Relaxed surfaces of Cd7In6Si4As16 (I-43m)

Miller indices refer to the conventional cell with roughly a = 11.8 Å. A slab's termination, or an adsorbate's site, needn't be the most stable one. Unless it was free, the lattice is the bulk crystal's, which may come from another functional.

A (110) slab (32 As, 14 Cd, 12 In and 8 Si atoms), relaxed in r2SCAN+rVV10 with the first 33 atoms held:
66
Lattice="10.2974 0 0 -3.4325 9.7085 0 0 0 29.2418" pbc="T T F"
As 2.519 3.563 11.38
As 5.951 8.415 11.404
Cd 8.536 1.246 11.487
In 5.149 3.641 11.542
In 1.716 6.068 11.542
Cd -1.671 8.463 11.487
As 5.93 1.128 11.69
As -0.913 5.967 11.69
Cd 0 0 13.644
As 2.743 0 13.644
Si 5.11 0 13.644
Cd 1.762 2.491 13.644
As -0.914 2.586 13.644
Si -1.703 4.817 13.644
As 6.194 4.839 13.644
Cd 5.103 7.217 13.644
As 2.497 7.452 13.644
As 5.93 1.128 15.598
As -0.913 5.967 15.598
In 5.149 3.641 15.746
In 1.716 6.068 15.746
Cd 8.536 1.246 15.802
Cd -1.671 8.463 15.802
As 2.519 3.563 15.908
As 5.951 8.415 15.884
In 5.149 0 17.848
In -1.716 4.854 17.848
As 5.952 5.033 17.834
As 2.761 7.289 17.834
Si 5.162 7.3 17.816
As 2.519 0.179 17.861
As -0.671 2.435 17.861
Si 1.729 2.446 17.88
As 6.005 1.176 7.086
As -0.893 6.054 7.086
As 2.271 3.211 7.208
As 5.761 8.147 7.387
Cd 4.799 3.399 7.756
Cd 1.605 5.658 7.756
In 8.424 0.904 7.869
In -1.955 8.244 7.869
In 5.235 0.089 9.329
Si 1.759 2.488 9.343
In -1.661 4.965 9.329
As 5.966 5.016 9.431
As 2.74 7.297 9.431
As 2.573 0.241 9.468
As -0.631 2.506 9.468
Si 5.13 7.256 9.474
As 2.533 3.583 19.767
As 5.937 8.397 19.79
As 5.973 1.186 20.047
In 8.64 1.23 20.028
As -0.873 6.027 20.047
In -1.72 8.556 20.028
Cd 5.149 3.732 20.051
Cd 1.802 6.099 20.051
Si 8.306 4.529 21.48
Si 1.501 9.341 21.48
Cd 4.868 6.885 21.634
Cd 1.565 2.213 21.775
As 9.245 2.557 22.253
As 6.189 4.71 22.346
As 2.378 7.405 22.346
As -0.671 9.569 22.253
Cd 3.055 4.32 23.174

A (110) slab (32 As, 14 Cd, 12 In and 8 Si atoms), relaxed in r2SCAN+rVV10 with the first 33 atoms held:
66
Lattice="10.2974 0 0 -3.4325 9.7085 0 0 0 29.2872" pbc="T T F"
Cd 1.671 2.363 11.426
As 9.362 2.598 11.426
Cd 3.432 4.854 11.426
As 6.176 4.854 11.426
Si 8.542 4.854 11.426
Cd 5.194 7.346 11.426
As 2.518 7.441 11.426
As -0.671 9.693 11.426
Si 1.729 9.672 11.426
As 5.952 1.112 13.38
As -0.935 5.982 13.38
In 8.581 1.214 13.528
In -1.716 8.495 13.528
Cd 5.194 3.609 13.583
Cd 1.671 6.1 13.583
As 2.518 3.561 13.666
As 5.952 8.417 13.689
In 5.149 0 15.63
As 2.519 0.179 15.616
As -0.671 2.435 15.616
Si 1.729 2.446 15.598
In -1.716 4.854 15.63
As 5.952 5.033 15.643
As 2.761 7.289 15.643
Si 5.162 7.3 15.662
As 2.519 3.563 17.57
As 5.951 8.415 17.594
Cd 8.536 1.246 17.676
In 5.149 3.641 17.732
In 1.716 6.068 17.732
Cd -1.671 8.463 17.676
As 5.93 1.128 17.88
As -0.913 5.967 17.88
As 5.878 5.121 6.819
As 2.869 7.249 6.819
As 2.381 0.077 7.038
As -0.721 2.27 7.038
In 8.322 4.565 7.665
Si 5.021 7.101 7.702
In 1.53 9.368 7.665
Si 1.487 2.103 7.88
As 2.627 3.715 8.997
Cd 5.321 3.767 9.117
Cd 1.778 6.272 9.117
As 6.02 8.514 9.222
In 8.515 1.269 9.304
In -1.642 8.451 9.304
As 5.897 1.195 9.523
As -0.839 5.958 9.523
Si 8.588 4.827 19.822
As 6.192 4.871 19.827
As 2.528 7.461 19.827
Si 1.688 9.706 19.822
As 2.773 0.011 19.857
Cd 0.047 0.066 19.884
As -0.914 2.618 19.857
Cd 1.826 2.583 20.023
Cd 5.158 7.295 19.979
In 4.956 3.266 21.471
In 1.428 5.761 21.471
Cd 8.117 1.116 21.622
Cd -1.653 8.025 21.622
As 5.594 0.785 21.977
As -1.124 5.536 21.977
As 6.09 8.613 22.093
As 2.581 3.65 22.339

A (310) slab (48 As, 21 Cd, 18 In and 12 Si atoms), relaxed in r2SCAN+rVV10 with the first 41 atoms held:
99
Lattice="11.8905 0 0 -5.9452 18.8005 0 0 0 27.5403" pbc="T T F"
As 4.364 6.508 11.746
As -1.584 6.519 11.767
In 2.973 1.88 11.89
In 8.918 1.88 11.89
Si -2.995 11.309 11.876
Si 2.95 11.252 11.904
As 4.361 16.042 12.013
As -1.582 16.053 12.035
Cd 0 4.626 12.805
In 5.945 4.7 12.83
As 1.584 9.524 12.768
As 7.527 9.545 12.758
In 0 14.1 12.83
Cd 5.945 14.076 12.905
As -4.345 18.674 12.908
As 1.601 18.662 12.884
As 4.345 12.142 13.644
As -1.601 12.166 13.632
Si 2.995 16.906 13.742
Cd 0 7.52 13.77
Cd 3.051 7.52 13.77
Cd 8.839 7.52 13.77
Si -2.95 16.935 13.799
As 4.345 2.898 13.897
As 10.29 2.874 13.909
Cd 5.945 0.965 14.636
As 1.601 15.167 14.632
In 0 0.94 14.71
In 5.945 10.34 14.71
Cd 0 10.415 14.735
As -4.345 15.179 14.656
As 1.584 5.517 14.772
As 7.527 5.496 14.782
As -1.584 17.799 15.527
As 4.364 17.788 15.506
Si 2.95 3.789 15.636
Si 8.895 3.732 15.665
In -2.973 13.16 15.65
In 2.973 13.16 15.65
As -1.584 8.522 15.774
As 4.364 8.532 15.795
As 2.013 2.422 7.593
As 3.507 4.42 7.962
As 9.863 4.817 8.197
In -0.058 6.333 8.452
As -4.472 17.379 8.648
Si 2.645 0.551 8.801
Cd 5.37 15.09 8.997
In -0.242 2.909 9.205
Cd 5.577 3.617 9.234
As 1.955 7.597 9.165
As 8.08 8.153 9.262
As 10.118 0.924 9.795
As 4.646 1.119 9.878
As -2.244 10.017 9.9
Cd 5.675 12.152 9.93
Si 2.858 5.555 10.04
As 3.959 10.298 9.99
Si 8.834 5.928 10.076
Cd -3.407 15.601 10.203
Cd 2.939 14.446 10.666
In 5.895 8.596 10.826
Cd -0.057 8.692 10.778
As 7.533 4.014 10.855
As 1.235 12.62 10.892
Cd 5.824 18.064 10.894
As 1.511 3.852 10.972
As 7.695 13.2 11.023
In -0.278 18.085 11.306
In 5.701 15.787 16.241
As 7.65 1.89 16.557
As 1.521 11.173 16.592
Cd -0.066 15.792 16.603
As 1.323 2.36 16.664
In 5.85 6.531 16.675
As 7.425 11.25 16.675
Cd 0.071 6.421 16.753
Cd 3.061 0.574 17.008
Cd 2.591 18.322 17.325
Si 8.801 9.471 17.407
As 10.382 4.225 17.5
As 4.067 4.661 17.538
Si 2.914 9.511 17.525
As 4.606 13.992 17.674
As -1.733 14.172 17.726
Cd 5.511 2.549 17.766
In 8.953 6.172 18.07
In -0.168 12.239 18.344
Cd 5.55 11.546 18.395
As 1.956 7.516 18.512
Cd -0.507 18.456 18.458
As 7.293 7.97 18.558
Si 2.627 14.551 18.763
In 1.499 4.33 18.955
In -0.082 8.857 18.973
As 1.563 16.582 18.976
As -2.008 10.392 19.34
As 3.505 10.664 19.634
As 2.022 12.677 19.999

A (321) slab (64 As, 28 Cd, 24 In and 16 Si atoms), relaxed in r2SCAN+rVV10 with the first 52 atoms held:
132
Lattice="10.2974 0 0 -3.4325 25.6863 0 0 0 27.8566" pbc="T T F"
As 2.518 6.85 11.361
As 5.952 19.676 11.377
As 5.952 4.443 11.892
As -0.913 17.304 11.872
In 8.581 4.587 11.999
As 2.761 11.02 12.009
Si 5.162 11.036 12.023
In 1.716 17.43 11.999
Si -1.755 23.852 11.999
Cd 3.432 23.852 11.999
As 6.176 23.852 11.999
As 5.952 8.888 12.747
Cd 5.103 15.149 12.73
As -0.935 21.72 12.737
In 1.716 2.293 12.793
In 8.581 8.715 12.793
Cd 1.671 21.498 12.814
As 9.384 2.273 12.971
As 2.497 15.104 12.961
As 5.951 12.723 13.483
Cd -1.671 12.795 13.546
As -0.935 25.557 13.476
Cd 5.103 0.048 13.63
As -0.671 6.425 13.572
Si 1.729 6.429 13.551
Si 5.162 19.23 13.6
As 2.761 19.25 13.593
As 2.519 4.293 14.311
As 5.951 17.122 14.33
In 5.149 4.128 14.382
In 1.716 10.55 14.382
Cd -1.671 17.032 14.361
Cd 5.194 23.381 14.445
As 2.518 23.363 14.539
As -0.913 10.503 14.555
As 2.519 8.13 15.049
As 5.952 20.956 15.07
As 6.194 1.846 15.187
Si 8.594 1.863 15.201
In 5.149 8.256 15.177
As -0.689 14.678 15.177
Si 1.677 14.678 15.177
Cd 6.865 14.678 15.177
In -1.716 21.099 15.177
Cd 8.536 5.975 15.908
As 2.497 12.546 15.915
As 5.952 25.401 15.925
Cd 5.103 12.324 15.992
In 1.716 18.806 15.971
In -1.716 25.228 15.971
As 5.93 5.931 16.139
As -0.913 18.785 16.149
As -0.657 12.903 7.364
As 2.028 10.058 7.676
Cd 2.616 7.026 7.949
As -1.156 15.287 7.945
As 5.48 2.805 8.134
Si 1.49 12.27 8.055
Cd 5.055 5.299 8.185
As 9.259 0.828 8.401
In 8.05 3.077 8.542
As 6.072 7.616 8.54
Cd 4.468 9.769 8.467
Cd 1.071 16.443 8.47
In -2.456 21.935 8.702
As 2.637 14.155 8.765
As -0.468 20.133 8.757
In 1.333 0.832 9.299
Si 8.204 7.419 9.324
As 9.207 5.309 9.393
In 5.082 13.675 9.397
In 8.652 11.593 9.513
As 2.457 18.331 9.523
As 2.864 22.344 9.612
As -1.164 24.126 9.717
As 6.006 11.342 9.814
Cd 1.363 24.494 9.758
Cd 1.494 5.034 9.882
In 4.907 17.766 10.069
Si 1.423 20.536 10.134
As -0.873 9.153 10.244
Cd 5.42 22.007 10.213
Si -1.521 15.495 10.343
As 2.679 2.772 10.351
Cd 1.814 9.176 10.361
As 6.352 15.647 10.373
Si 5.094 2.723 10.461
Cd 8.718 0.566 11.046
As 5.981 0.661 11.104
In -1.688 19.712 11.1
Cd 5.162 6.9 11.191
In 1.765 13.335 11.241
As -0.867 13.409 11.22
As 9.533 3.569 16.524
As 2.74 16.378 16.474
As 6.11 10.045 16.724
As -0.764 22.948 16.739
Cd 1.899 3.366 16.755
Si 8.47 10.087 16.789
Si 1.59 22.851 16.77
Cd 5.427 17.136 16.976
As -0.8 8.019 17.338
In 5.095 1.32 17.594
Cd 1.858 8.102 17.645
As 6.233 14.679 17.672
As 2.514 1.148 17.821
Cd -1.368 14.268 17.81
In 5.709 20.515 17.754
As 2.181 20.694 17.81
As 2.655 5.593 17.949
In 4.884 24.165 17.987
As 2.317 24.45 18.349
Si 4.987 5.443 18.388
Si -1.194 18.357 18.42
Cd 7.923 3.617 18.497
In 2.15 11.864 18.486
As -1.414 11.661 18.561
In 1.793 15.619 18.793
As 6.719 18.379 18.944
Si 5.271 13.13 19.017
Cd -1.623 21.827 18.971
Cd 0.262 5.327 19.177
Cd 8.023 7.08 19.207
In 5.222 9.438 19.163
As 5.58 3.356 19.368
As 0.292 20.057 19.42
As 6.138 22.439 19.428
As -0.627 16.262 19.469
As 2.631 9.62 19.572
As 6.806 11.61 19.959
As 5.662 6.952 20.107
As 3.246 13.726 20.067

A (211) slab (48 As, 21 Cd, 18 In and 12 Si atoms), relaxed in r2SCAN+rVV10 with the first 33 atoms held:
99
Lattice="10.2974 0 0 0 16.8157 0 0 0 27.8254" pbc="T T F"
Cd 8.536 8.408 12.044
As 6.194 4.217 12.116
Si 8.594 4.236 12.127
As 6.194 12.598 12.116
Si 8.594 12.58 12.127
Cd 8.627 0 12.173
As 5.951 0 12.268
As 5.93 8.408 12.279
As 9.384 2.264 13.244
As 9.383 6.168 13.242
As 9.383 10.648 13.242
As 9.384 14.552 13.244
In 1.716 2.102 13.322
Cd 1.762 6.25 13.29
Cd 1.762 10.565 13.29
In 1.716 14.714 13.322
As 2.761 0 14.52
Si 5.162 0 14.499
In 5.149 4.204 14.536
Cd 0 8.408 14.536
As 2.743 8.408 14.536
Si 5.11 8.408 14.536
In 5.149 12.612 14.536
As 2.519 4.19 14.714
As 2.519 12.625 14.714
As 5.952 1.954 15.648
As 5.952 14.862 15.648
In 8.581 2.102 15.749
As 5.93 6.454 15.664
As 5.93 10.362 15.664
In 8.581 14.714 15.749
Cd 8.536 6.25 15.781
Cd 8.536 10.565 15.781
As 1.771 0 7.225
As 2.686 5.24 7.161
As 2.686 11.575 7.161
As 2.37 8.408 7.305
Cd 4.267 0 7.546
Si 4.759 4.464 7.694
Cd 4.839 8.408 7.716
Si 4.759 12.352 7.694
As 5.708 2.349 7.937
As 5.708 14.466 7.937
As 6.099 6.28 8.356
As 6.099 10.536 8.356
Cd 8.225 2.209 8.755
Cd 8.225 14.606 8.755
In 8.586 6.261 8.995
In 8.586 10.555 8.995
Si 1.548 0 9.465
In 1.899 4.186 9.487
In 1.899 12.629 9.487
Cd 6.492 0 9.564
As 9.408 0 9.602
Si 1.959 8.408 9.623
As 9.815 8.408 9.644
As 9.527 4.1 9.931
As 9.527 12.716 9.931
As 2.445 1.929 10.732
As 2.445 14.887 10.732
As 2.536 6.417 10.817
As 2.536 10.398 10.817
Cd 5.059 2.163 10.896
In 5.159 6.324 10.925
In 5.159 10.492 10.925
Cd 5.059 14.652 10.896
Cd 1.704 0 16.948
Si 1.667 4.129 16.928
Si 1.667 12.687 16.928
As 9.574 4.209 17.087
Cd 2.321 8.408 17.068
As 9.574 12.606 17.087
As 9.316 0 17.2
As 9.201 8.408 17.437
As 2.571 2.27 18.016
As 2.571 14.546 18.016
As 2.539 5.98 18.128
As 2.539 10.836 18.128
Cd 5.221 2.212 18.154
In 5.288 6.261 18.248
In 5.288 10.555 18.248
Cd 5.221 14.604 18.154
In 0.254 6.574 19.067
In 0.254 10.241 19.067
As 6.011 0 19.318
Si 8.365 0 19.504
In 8.352 4.009 19.587
Si 7.844 8.408 19.604
In 8.352 12.807 19.587
As 5.791 4.209 19.7
As 5.523 8.408 19.725
As 5.791 12.607 19.7
Cd 1.126 1.673 20.045
Cd 1.126 15.143 20.045
Cd 3.594 0 20.522
As 9.04 1.801 20.911
As 8.778 6.567 20.854
As 8.778 10.248 20.854
As 9.04 15.015 20.911
